Relaxed structures from a DFT study of W on Ge's site in Ge (Fd-3m)

They can include metastable forms and reference structures, such as a clean host or a free molecule. Learned potentials proposed many of the starting structures, and made any amorphous part.

A periodic cell (Ge255W, net moment 2 μB), relaxed in HSE06:
256
Lattice="-11.372 11.372 11.372 11.372 -11.372 11.372 11.372 11.372 -11.372" pbc="T T T"
Ge 9.933 12.776 -9.934
Ge 8.528 8.527 -8.529
Ge 11.373 11.36 -8.517
Ge 8.517 14.217 -8.517
Ge 7.106 7.107 -7.107
Ge 12.793 7.107 -7.107
Ge 9.948 9.941 -7.097
Ge 7.098 12.792 -7.098
Ge 8.53 5.686 -5.686
Ge 14.214 5.685 -5.685
Ge 5.685 8.529 -5.686
Ge 11.374 8.524 -5.681
Ge 8.528 11.372 -5.684
Ge 5.68 14.217 -5.68
Ge 7.108 4.265 -4.265
Ge 12.793 4.264 -4.264
Ge 4.264 7.107 -4.264
Ge 9.95 7.105 -4.261
Ge 7.107 9.95 -4.263
Ge 4.261 12.793 -4.261
Ge 8.528 2.843 -2.843
Ge 14.215 2.843 -2.842
Ge 5.687 5.687 -2.844
Ge 11.372 5.684 -2.841
Ge 2.843 8.53 -2.843
Ge 8.529 8.529 -2.843
Ge 5.686 11.373 -2.842
Ge 2.841 14.215 -2.841
Ge 7.107 1.422 -1.421
Ge 12.794 1.422 -1.421
Ge 18.477 1.42 -1.422
Ge 4.266 4.265 -1.423
Ge 9.949 4.264 -1.42
Ge 15.636 4.264 -1.421
Ge 1.422 7.109 -1.422
Ge 7.108 7.108 -1.422
Ge 12.793 7.107 -1.421
Ge 4.265 9.952 -1.421
Ge 9.951 9.951 -1.421
Ge 1.42 12.793 -1.42
Ge 7.107 12.794 -1.421
Ge 4.264 15.636 -1.421
Ge 1.421 18.479 -1.421
Ge 8.528 0 0
Ge 14.215 0 0.001
W 0.001 2.843 -0.001
Ge 5.685 2.843 0
Ge 11.372 2.843 0
Ge 17.058 2.843 0
Ge 2.856 5.698 -0.001
Ge 8.528 5.686 0
Ge 14.215 5.686 0
Ge 0 8.529 0
Ge 5.692 8.535 -0.002
Ge 11.372 8.529 0
Ge 2.842 11.372 0.001
Ge 8.53 11.374 -0.001
Ge -0.001 14.215 0
Ge 5.685 14.215 0
Ge 2.842 17.058 0
Ge 0 19.901 0
Ge 1.422 -1.423 1.422
Ge 7.108 -1.422 1.422
Ge 12.793 -1.421 1.421
Ge 4.266 1.42 1.422
Ge 9.95 1.422 1.421
Ge 15.636 1.422 1.422
Ge 1.44 4.282 1.439
Ge 7.107 4.264 1.421
Ge 12.794 4.264 1.421
Ge -1.423 7.109 1.423
Ge 4.274 7.118 1.424
Ge 9.95 7.107 1.421
Ge 1.421 9.95 1.422
Ge 7.11 9.954 1.422
Ge -1.421 12.793 1.421
Ge 4.264 12.794 1.421
Ge 1.42 15.637 1.421
Ge -1.421 18.48 1.421
Ge 2.843 -2.844 2.844
Ge 8.529 -2.844 2.843
Ge 14.214 -2.843 2.843
Ge 5.687 -0.001 2.844
Ge 11.372 0.002 2.842
Ge 17.056 0 2.844
Ge 8.528 2.843 2.843
Ge 14.215 2.843 2.843
Ge 5.688 5.686 2.844
Ge 11.371 5.684 2.841
Ge -2.844 8.53 2.844
Ge 2.843 8.531 2.844
Ge 8.529 8.528 2.843
Ge 0 11.372 2.843
Ge 5.685 11.372 2.843
Ge -2.842 14.216 2.841
Ge 2.841 14.214 2.842
Ge -0.001 17.058 2.843
Ge 2.856 2.842 2.856
Ge -0.001 5.698 2.856
Ge 7.106 -4.264 4.264
Ge 12.793 -4.264 4.264
Ge 4.264 -1.421 4.264
Ge 9.949 -1.418 4.262
Ge 15.635 -1.422 4.265
Ge 1.422 1.421 4.266
Ge 7.108 1.421 4.265
Ge 12.793 1.422 4.265
Ge -1.423 4.266 4.266
Ge 4.275 4.267 4.275
Ge 9.95 4.264 4.264
Ge 15.635 4.265 4.265
Ge -4.264 7.107 4.264
Ge 1.423 7.118 4.275
Ge 7.108 7.108 4.266
Ge 12.794 7.104 4.261
Ge -1.422 9.952 4.266
Ge 4.265 9.952 4.266
Ge 9.95 9.95 4.264
Ge -4.262 12.793 4.261
Ge 1.42 12.794 4.265
Ge 7.107 12.793 4.264
Ge -1.421 15.636 4.264
Ge 4.261 15.637 4.262
Ge 8.528 -5.686 5.685
Ge 14.215 -5.685 5.685
Ge 5.685 -2.843 5.686
Ge 11.374 -2.838 5.681
Ge 2.843 -0.001 5.687
Ge 8.529 0 5.687
Ge 14.214 0 5.686
Ge 0 2.843 5.685
Ge 5.692 2.841 5.692
Ge 11.372 2.843 5.686
Ge -2.844 5.687 5.687
Ge 2.843 5.687 5.688
Ge 8.529 5.685 5.686
Ge 14.214 5.685 5.687
Ge -5.686 8.528 5.686
Ge -0.002 8.535 5.692
Ge 5.686 8.529 5.687
Ge 11.369 8.523 5.68
Ge -2.843 11.373 5.687
Ge 2.842 11.373 5.686
Ge 8.528 11.371 5.685
Ge -5.68 14.218 5.68
Ge -0.001 14.215 5.686
Ge 5.68 14.213 5.681
Ge 12.794 -7.107 7.106
Ge 4.263 -4.264 7.107
Ge 9.948 -4.255 7.098
Ge 1.421 -1.422 7.109
Ge 7.106 -1.421 7.107
Ge 12.793 -1.421 7.107
Ge -1.421 1.422 7.107
Ge 4.265 1.421 7.108
Ge 9.951 1.421 7.108
Ge -4.265 4.265 7.109
Ge 1.421 4.264 7.108
Ge 7.111 4.265 7.111
Ge 12.792 4.264 7.108
Ge -7.107 7.106 7.107
Ge -1.422 7.108 7.109
Ge 4.265 7.108 7.109
Ge 9.95 7.106 7.107
Ge -4.264 9.949 7.107
Ge 12.795 9.939 7.097
Ge 1.422 9.954 7.111
Ge 7.107 9.951 7.108
Ge -7.097 12.791 7.097
Ge -1.422 12.794 7.108
Ge 4.263 12.794 7.108
Ge 7.097 15.638 7.098
Ge 5.684 -5.686 8.529
Ge 11.373 -5.674 8.517
Ge 2.842 -2.843 8.53
Ge 8.528 -2.841 8.529
Ge 0 0 8.529
Ge 5.686 0 8.53
Ge 11.371 0 8.529
Ge -2.843 2.843 8.529
Ge 2.843 2.843 8.529
Ge 8.53 2.842 8.531
Ge -5.687 5.685 8.53
Ge 0 5.686 8.529
Ge 5.685 5.685 8.53
Ge 11.371 5.686 8.529
Ge -8.529 8.527 8.528
Ge -2.843 8.529 8.53
Ge 2.842 8.529 8.53
Ge 8.528 8.528 8.529
Ge -5.684 11.371 8.528
Ge -0.001 11.374 8.531
Ge 5.685 11.371 8.529
Ge 11.371 11.359 8.516
Ge -8.516 14.216 8.516
Ge 8.517 14.213 8.517
Ge 9.932 -7.089 9.934
Ge 7.097 -4.254 9.949
Ge 4.261 -1.418 9.95
Ge 1.42 1.422 9.95
Ge -1.421 4.264 9.95
Ge -4.261 7.104 9.95
Ge -7.098 9.94 9.948
Ge 9.949 9.949 9.949
Ge -9.933 12.775 9.931
Ge 9.95 -1.422 9.951
Ge 7.107 1.422 9.951
Ge 4.264 4.264 9.951
Ge 9.951 4.265 9.952
Ge 1.421 7.107 9.951
Ge 7.106 7.106 9.95
Ge -1.422 9.951 9.952
Ge 4.263 9.95 9.951
Ge 8.516 -5.673 11.374
Ge 5.68 -2.837 11.374
Ge 2.84 0.002 11.373
Ge 8.529 0 11.372
Ge -0.001 2.843 11.372
Ge 5.685 2.843 11.372
Ge -2.842 5.684 11.373
Ge 2.841 5.684 11.372
Ge 8.528 5.686 11.372
Ge -5.681 8.523 11.374
Ge 0 8.529 11.372
Ge 5.68 8.523 11.37
Ge -8.517 11.36 11.373
Ge 8.516 11.36 11.371
Ge 7.106 -7.106 12.795
Ge 4.263 -4.264 12.794
Ge 1.42 -1.421 12.794
Ge 7.107 -1.421 12.794
Ge -1.421 1.422 12.794
Ge 4.264 1.422 12.793
Ge -4.265 4.264 12.794
Ge 1.42 4.264 12.794
Ge 7.107 4.264 12.793
Ge -7.108 7.106 12.794
Ge -1.421 7.107 12.793
Ge 4.261 7.104 12.794
Ge 7.097 9.941 12.796
Ge 5.684 -5.686 14.216
Ge 2.842 -2.843 14.214
Ge -0.001 0 14.215
Ge 5.685 0 14.214
Ge -2.843 2.843 14.215
Ge 2.842 2.843 14.215
Ge -5.686 5.685 14.215
Ge -0.001 5.686 14.215
Ge 5.686 5.686 14.214
Ge 4.265 -1.422 15.635
Ge 1.421 1.421 15.637
Ge -1.422 4.264 15.637
Ge 4.264 4.265 15.636
Ge 2.843 -0.001 17.056
Ge 0 2.843 17.058
Ge -1.422 1.42 18.478

A periodic cell (Ge255W, charge -1, net moment 3 μB), relaxed in r2SCAN:
256
Lattice="-11.352 11.352 11.352 11.352 -11.352 11.352 11.352 11.352 -11.352" pbc="T T T"
Ge 7.096 7.093 -7.094
Ge 12.771 7.095 -7.096
Ge 9.935 9.932 -7.094
Ge 7.106 12.77 -7.085
Ge 8.515 5.675 -5.676
Ge 14.19 5.676 -5.677
Ge 5.679 8.504 -5.666
Ge 11.354 8.513 -5.676
Ge 8.525 11.35 -5.666
Ge 5.678 14.192 -5.677
Ge 7.094 4.257 -4.257
Ge 12.771 4.257 -4.257
Ge 4.256 7.089 -4.252
Ge 9.933 7.094 -4.257
Ge 7.096 9.932 -4.255
Ge 4.257 12.772 -4.259
Ge 2.838 2.838 -2.838
Ge 8.513 2.838 -2.839
Ge 14.19 2.839 -2.839
Ge 5.676 5.672 -2.835
Ge 11.352 5.676 -2.838
Ge 2.838 8.514 -2.838
Ge 8.515 8.513 -2.837
Ge 5.676 11.353 -2.84
Ge 2.838 14.19 -2.839
Ge 1.419 1.419 -1.419
Ge 7.095 1.419 -1.419
Ge 4.256 4.254 -1.416
Ge 9.932 4.257 -1.42
Ge 15.612 4.27 -1.432
Ge 1.42 7.095 -1.419
Ge 7.094 7.095 -1.419
Ge 12.771 7.095 -1.419
Ge 4.257 9.933 -1.42
Ge 9.933 9.934 -1.419
Ge 1.418 12.771 -1.42
Ge 7.095 12.771 -1.42
Ge 4.257 15.609 -1.42
Ge 1.419 18.448 -1.419
Ge 2.838 0.001 0
Ge 8.515 0.001 0
Ge 19.866 0 -0.001
Ge 0 2.838 -0.001
Ge 5.677 2.837 0.001
Ge 11.352 2.84 -0.002
Ge 17.043 2.853 -0.016
Ge 2.838 5.676 0
Ge 8.513 5.677 -0.001
Ge 14.19 5.677 -0.001
Ge 0.004 8.518 -0.002
Ge 5.676 8.515 0
Ge 11.352 8.515 -0.001
Ge 2.839 11.353 -0.002
Ge 8.514 11.353 -0.001
Ge 0.001 14.19 -0.001
Ge 5.675 14.189 -0.002
Ge 2.839 17.028 -0.001
Ge 0 19.866 -0.001
Ge 1.418 -1.419 1.419
Ge 7.095 -1.419 1.418
Ge -1.42 1.419 1.418
Ge 4.257 1.419 1.419
Ge 9.934 1.42 1.418
W 15.606 1.424 1.419
Ge 1.418 4.257 1.419
Ge 7.095 4.257 1.419
Ge 12.759 4.27 1.42
Ge -1.413 7.102 1.421
Ge 4.257 7.095 1.419
Ge 9.927 7.101 1.417
Ge 1.421 9.936 1.42
Ge 7.093 9.935 1.418
Ge -1.419 12.771 1.419
Ge 4.257 12.771 1.418
Ge 1.421 15.607 1.418
Ge 7.092 15.606 1.42
Ge -1.413 18.442 1.417
Ge 2.838 -2.837 2.837
Ge 8.514 -2.838 2.837
Ge 14.189 -2.838 2.838
Ge 0 0.001 2.837
Ge 5.678 0.001 2.837
Ge 11.351 0 2.838
Ge 17.039 -0.012 2.85
Ge -2.838 2.839 2.837
Ge 2.837 2.838 2.837
Ge 8.515 2.838 2.837
Ge 0 5.676 2.837
Ge 5.676 5.676 2.837
Ge 11.341 5.687 2.839
Ge -2.838 8.515 2.837
Ge 2.839 8.515 2.837
Ge 8.511 8.518 2.838
Ge 0.001 11.353 2.837
Ge 5.675 11.353 2.838
Ge -2.838 14.19 2.837
Ge 2.839 14.189 2.838
Ge 0.004 17.025 2.838
Ge -2.827 19.856 2.84
Ge 14.173 2.854 2.854
Ge 7.094 -4.257 4.256
Ge 12.771 -4.257 4.257
Ge 4.256 -1.416 4.254
Ge 9.932 -1.419 4.256
Ge 15.61 -1.43 4.268
Ge 1.418 1.419 4.257
Ge 7.095 1.419 4.257
Ge 12.758 1.42 4.27
Ge -1.42 4.257 4.257
Ge 4.257 4.255 4.255
Ge 9.93 4.259 4.258
Ge 15.607 4.269 4.269
Ge -4.257 7.095 4.257
Ge 1.419 7.095 4.256
Ge 7.094 7.096 4.256
Ge 12.769 7.098 4.258
Ge -1.419 9.933 4.256
Ge 4.256 9.933 4.257
Ge 9.932 9.934 4.256
Ge 1.419 12.771 4.257
Ge 7.095 12.771 4.257
Ge -1.419 15.609 4.256
Ge 4.257 15.609 4.257
Ge 8.515 -5.675 5.674
Ge 14.19 -5.676 5.676
Ge 5.677 -2.833 5.671
Ge 11.353 -2.836 5.674
Ge 2.838 0.001 5.675
Ge 8.514 0 5.676
Ge 14.189 0 5.676
Ge 0.001 2.839 5.675
Ge 5.676 2.838 5.675
Ge 11.34 2.842 5.687
Ge -2.838 5.676 5.675
Ge 2.838 5.673 5.672
Ge 8.512 5.678 5.677
Ge 14.188 5.688 5.686
Ge -5.676 8.515 5.675
Ge -0.001 8.513 5.673
Ge 5.676 8.515 5.675
Ge 11.351 8.517 5.677
Ge -2.841 11.352 5.672
Ge 2.838 11.353 5.676
Ge 8.514 11.353 5.675
Ge -5.676 14.19 5.675
Ge 0 14.19 5.675
Ge 5.676 14.19 5.675
Ge 7.096 -7.094 7.092
Ge 12.772 -7.096 7.095
Ge 9.934 -4.256 7.094
Ge 4.255 -4.25 7.088
Ge 1.419 -1.418 7.095
Ge 7.094 -1.418 7.095
Ge 12.771 -1.419 7.095
Ge -1.413 1.421 7.1
Ge 4.257 1.419 7.095
Ge 9.926 1.418 7.101
Ge -4.257 4.257 7.096
Ge 1.419 4.256 7.094
Ge 7.094 4.256 7.095
Ge 12.769 4.259 7.097
Ge -7.093 7.101 7.1
Ge -1.42 7.095 7.094
Ge 4.259 7.09 7.089
Ge 9.932 7.096 7.095
Ge -4.258 9.934 7.094
Ge 1.418 9.932 7.092
Ge 7.095 9.933 7.095
Ge -7.095 12.771 7.095
Ge -1.425 12.773 7.089
Ge 4.257 12.772 7.096
Ge 5.679 -5.664 8.502
Ge 11.354 -5.674 8.512
Ge 2.838 -2.837 8.513
Ge 8.515 -2.836 8.512
Ge 0.004 0 8.516
Ge 5.675 0.001 8.514
Ge 11.351 0 8.514
Ge -2.837 2.839 8.514
Ge 2.839 2.839 8.514
Ge 8.51 2.839 8.518
Ge -5.676 5.677 8.514
Ge -0.001 5.675 8.512
Ge 5.676 5.676 8.513
Ge 11.351 5.678 8.515
Ge -8.514 8.518 8.517
Ge -2.839 8.513 8.512
Ge 2.836 8.504 8.503
Ge 8.514 8.515 8.514
Ge -5.676 11.353 8.514
Ge -0.01 11.35 8.503
Ge 5.677 11.353 8.513
Ge 9.935 -7.094 9.932
Ge 7.096 -4.254 9.931
Ge 4.257 -1.419 9.933
Ge 9.933 -1.418 9.933
Ge 1.421 1.42 9.935
Ge 7.092 1.418 9.936
Ge -1.419 4.257 9.934
Ge 4.256 4.258 9.933
Ge 9.932 4.256 9.933
Ge -4.257 7.095 9.934
Ge 1.418 7.093 9.931
Ge 7.095 7.094 9.933
Ge -7.095 9.935 9.935
Ge -1.422 9.932 9.931
Ge 4.255 9.922 9.921
Ge 9.933 9.933 9.933
Ge 1.408 12.77 9.921
Ge 7.107 12.774 9.92
Ge 8.526 -5.664 11.349
Ge -0.011 8.504 11.348
Ge 5.678 8.515 11.35
Ge 2.825 11.339 11.339
Ge 5.676 -2.838 11.351
Ge 2.839 0 11.352
Ge 8.514 0.001 11.352
Ge 0.001 2.838 11.352
Ge 5.675 2.839 11.353
Ge -2.842 5.672 11.351
Ge 2.838 5.678 11.352
Ge 8.515 5.676 11.351
Ge -5.676 8.515 11.352
Ge 7.107 -7.082 12.768
Ge 4.257 -4.258 12.77
Ge 1.419 -1.419 12.771
Ge 7.095 -1.419 12.771
Ge -1.419 1.419 12.771
Ge 4.257 1.419 12.771
Ge 1.419 4.258 12.77
Ge 7.095 4.258 12.771
Ge -7.095 7.095 12.771
Ge -1.425 7.089 12.772
Ge 4.257 7.097 12.77
Ge 1.407 9.922 12.769
Ge 7.106 9.922 12.773
Ge 5.676 -5.675 14.19
Ge 2.838 -2.838 14.189
Ge 0.001 0.001 14.189
Ge 5.675 0 14.189
Ge -2.838 2.838 14.189
Ge 2.839 2.84 14.189
Ge -5.676 5.676 14.189
Ge 0 5.676 14.189
Ge 5.676 5.677 14.189
Ge 4.256 -1.419 15.609
Ge 1.421 1.418 15.606
Ge 7.093 1.42 15.607
Ge -1.419 4.257 15.608
Ge 4.257 4.258 15.609
Ge 2.839 0.001 17.027
Ge 0.004 2.839 17.023
Ge 1.419 -1.418 18.447
Ge -1.412 1.417 18.44
Ge 0 0.001 19.865
Ge -2.826 2.841 19.853

A periodic cell (Ge255W, charge -1, net moment 1 μB), relaxed in HSE06:
256
Lattice="-11.372 11.372 11.372 11.372 -11.372 11.372 11.372 11.372 -11.372" pbc="T T T"
Ge 12.789 9.951 -9.95
Ge 11.365 11.372 -8.531
Ge 7.109 7.103 -7.105
Ge 12.793 7.108 -7.108
Ge 9.946 9.947 -7.109
Ge 7.118 12.801 -7.096
Ge 8.53 5.683 -5.684
Ge 14.213 5.688 -5.685
Ge 5.681 8.513 -5.678
Ge 11.37 8.53 -5.687
Ge 8.534 11.374 -5.68
Ge 7.108 4.262 -4.262
Ge 12.797 4.264 -4.261
Ge 4.264 7.097 -4.256
Ge 9.951 7.106 -4.263
Ge 7.105 9.947 -4.268
Ge 7.102 15.636 -4.267
Ge 2.841 2.842 -2.841
Ge 8.53 2.843 -2.84
Ge 14.219 2.852 -2.835
Ge 5.685 5.679 -2.837
Ge 11.372 5.685 -2.841
Ge 2.841 8.526 -2.843
Ge 8.527 8.53 -2.844
Ge 14.212 8.528 -2.843
Ge 5.683 11.372 -2.849
Ge 8.526 14.215 -2.845
Ge 7.11 1.419 -1.419
Ge 4.264 4.26 -1.417
Ge 9.952 4.264 -1.417
Ge 15.655 4.274 -1.422
Ge 1.421 7.106 -1.421
Ge 7.106 7.108 -1.421
Ge 12.796 7.103 -1.418
Ge 4.264 9.951 -1.425
Ge 9.949 9.95 -1.421
Ge 7.105 12.792 -1.425
Ge 4.264 15.636 -1.425
Ge 1.421 18.478 -1.421
Ge 2.84 0.002 0.002
Ge 8.534 0 0.002
Ge 14.207 0.025 -0.008
Ge 5.688 2.841 0.002
Ge 17.064 2.818 -0.008
Ge 11.379 2.852 0.006
Ge 2.841 5.684 0.002
Ge 8.528 5.689 -0.001
Ge 14.214 5.68 0.001
Ge 0.005 8.535 0
Ge 5.684 8.53 -0.001
Ge 11.371 8.528 -0.002
Ge 2.844 11.374 -0.002
Ge 8.526 11.373 -0.001
Ge 0.001 14.214 -0.001
Ge 5.683 14.213 -0.002
Ge 2.844 17.056 -0.001
Ge -0.001 19.898 -0.001
Ge 7.11 -1.421 1.422
Ge 18.479 -1.431 1.442
Ge 4.264 1.421 1.422
Ge 9.96 1.421 1.422
W 15.636 1.421 1.422
Ge 21.311 1.421 1.422
Ge 1.417 4.264 1.422
Ge 7.11 4.264 1.422
Ge 12.792 4.273 1.442
Ge -1.414 7.117 1.421
Ge 4.264 7.107 1.422
Ge 9.941 7.117 1.422
Ge 15.636 7.102 1.422
Ge 12.792 9.949 1.422
Ge 1.425 9.954 1.422
Ge 7.102 9.954 1.422
Ge -1.421 12.793 1.422
Ge 4.264 12.793 1.422
Ge 9.948 12.793 1.422
Ge 1.425 15.632 1.422
Ge 7.102 15.632 1.422
Ge -1.414 18.469 1.422
Ge 2.841 -2.842 2.842
Ge 8.528 -2.846 2.844
Ge 14.214 -2.838 2.843
Ge 5.688 0.002 2.841
Ge 11.379 -0.01 2.838
Ge 2.84 2.841 2.841
Ge 8.534 2.842 2.841
Ge -0.001 5.689 2.844
Ge 5.686 5.684 2.842
Ge 11.363 5.702 2.839
Ge 17.057 5.68 2.843
Ge -2.843 8.528 2.845
Ge 2.844 8.53 2.844
Ge 8.522 8.535 2.843
Ge 0.001 11.373 2.845
Ge 5.683 11.374 2.846
Ge -2.844 14.215 2.843
Ge 2.844 14.213 2.846
Ge 8.526 14.214 2.845
Ge 0.005 17.051 2.843
Ge 5.684 17.056 2.844
Ge -2.835 19.885 2.839
Ge 17.064 0.025 2.852
Ge 14.207 2.818 2.852
Ge 7.106 -4.266 4.265
Ge 12.796 -4.261 4.262
Ge 4.264 -1.418 4.26
Ge 9.952 -1.421 4.26
Ge 15.655 -1.431 4.265
Ge 1.417 1.419 4.263
Ge 7.11 1.423 4.263
Ge 12.781 1.413 4.276
Ge -1.425 4.264 4.26
Ge 4.264 4.26 4.26
Ge 9.954 4.267 4.263
Ge 15.616 4.274 4.266
Ge 1.421 7.108 4.265
Ge 7.106 7.106 4.264
Ge 12.79 7.111 4.267
Ge -1.422 9.95 4.265
Ge 4.264 9.951 4.268
Ge 9.947 9.953 4.266
Ge 1.422 12.792 4.268
Ge 7.105 12.795 4.268
Ge -1.42 15.634 4.266
Ge 4.264 15.636 4.268
Ge 8.527 -5.687 5.688
Ge 14.212 -5.686 5.687
Ge 5.685 -2.837 5.68
Ge 11.372 -2.843 5.685
Ge 2.841 0.001 5.685
Ge 8.53 -0.001 5.684
Ge 14.219 -0.01 5.679
Ge -0.003 2.843 5.684
Ge 5.686 2.842 5.685
Ge 11.365 2.84 5.692
Ge 17.052 2.852 5.679
Ge -2.845 5.685 5.685
Ge 2.842 5.679 5.68
Ge 8.53 5.685 5.685
Ge 14.218 5.702 5.694
Ge -5.685 8.528 5.687
Ge 0 8.53 5.688
Ge 5.686 8.526 5.687
Ge 11.37 8.532 5.688
Ge -2.847 11.373 5.683
Ge 2.844 11.372 5.693
Ge 8.526 11.371 5.689
Ge -5.688 14.215 5.687
Ge 0.001 14.215 5.689
Ge 5.683 14.214 5.693
Ge 7.105 -7.105 7.112
Ge 12.793 -7.108 7.108
Ge 4.264 -4.255 7.1
Ge 9.951 -4.263 7.106
Ge 1.421 -1.422 7.108
Ge 7.108 -1.419 7.106
Ge 12.797 -1.421 7.105
Ge -1.418 1.421 7.112
Ge 4.264 1.421 7.107
Ge 9.945 1.422 7.112
Ge 15.636 1.421 7.097
Ge 1.419 4.262 7.106
Ge 7.107 4.264 7.108
Ge 12.795 4.267 7.104
Ge -7.109 7.117 7.116
Ge -1.424 7.106 7.106
Ge 4.263 7.097 7.1
Ge 9.948 7.109 7.109
Ge 1.423 9.947 7.112
Ge -4.265 9.95 7.108
Ge 7.102 9.951 7.111
Ge -7.108 12.793 7.109
Ge -1.427 12.793 7.104
Ge 4.264 12.793 7.118
Ge 5.681 -5.67 8.521
Ge 11.37 -5.687 8.53
Ge 8.53 -2.84 8.528
Ge 0.002 0.001 8.532
Ge 5.684 -0.001 8.529
Ge 11.373 -0.001 8.527
Ge 2.843 2.843 8.529
Ge 8.525 2.842 8.532
Ge 14.216 2.842 8.523
Ge -5.686 5.688 8.529
Ge -0.002 5.683 8.528
Ge 5.687 5.686 8.529
Ge 11.372 5.685 8.528
Ge -8.53 8.535 8.535
Ge -2.842 8.53 8.53
Ge 2.846 8.513 8.521
Ge 8.527 8.529 8.531
Ge -5.686 11.373 8.531
Ge -0.007 11.374 8.524
Ge 5.68 11.362 8.537
Ge 11.369 11.371 8.532
Ge 7.109 -4.261 9.948
Ge 9.952 -1.419 9.95
Ge 12.794 1.423 9.947
Ge -1.425 4.262 9.95
Ge 1.418 7.103 9.948
Ge 1.409 12.801 9.939
Ge 7.118 12.785 9.94
Ge 12.789 -9.949 9.953
Ge 9.946 -7.105 9.953
Ge 4.264 -1.423 9.951
Ge 1.423 1.422 9.953
Ge 7.105 1.42 9.953
Ge 4.263 4.266 9.951
Ge 9.95 4.264 9.951
Ge -4.266 7.108 9.951
Ge 7.104 7.111 9.954
Ge -1.418 9.947 9.953
Ge 4.244 9.941 9.95
Ge -7.108 9.954 9.955
Ge 9.947 9.951 9.955
Ge 11.365 -8.53 11.374
Ge 8.537 -5.67 11.376
Ge 5.684 -2.845 11.374
Ge 2.843 -0.001 11.373
Ge 8.528 -0.001 11.373
Ge -0.001 2.843 11.373
Ge 5.684 2.844 11.373
Ge -2.85 5.679 11.372
Ge 2.843 5.688 11.374
Ge 8.529 5.686 11.37
Ge -5.686 8.53 11.374
Ge -0.009 8.513 11.376
Ge 5.686 8.534 11.373
Ge 8.521 11.362 11.378
Ge 7.107 -7.099 12.773
Ge 7.107 -1.423 12.794
Ge 4.264 1.421 12.794
Ge 1.42 4.266 12.794
Ge 7.107 4.266 12.794
Ge -7.108 7.107 12.794
Ge -1.431 7.097 12.793
Ge 4.264 7.112 12.794
Ge 1.42 9.941 12.773
Ge 8.521 -8.52 14.21
Ge 2.843 -2.845 14.214
Ge -0.001 -0.001 14.215
Ge 5.684 -0.001 14.215
Ge 2.843 2.844 14.215
Ge -0.001 5.686 14.217
Ge 5.684 5.688 14.214
Ge 7.104 -4.269 15.634
Ge 4.263 -1.423 15.637
Ge 1.423 1.42 15.635
Ge 7.105 1.422 15.635
Ge -1.423 4.264 15.637
Ge 4.264 4.266 15.637
Ge 2.843 -0.001 17.059
Ge 0.002 2.842 17.055
Ge 1.419 -1.419 18.482
Ge -1.418 1.422 18.476
Ge -2.838 2.84 19.896
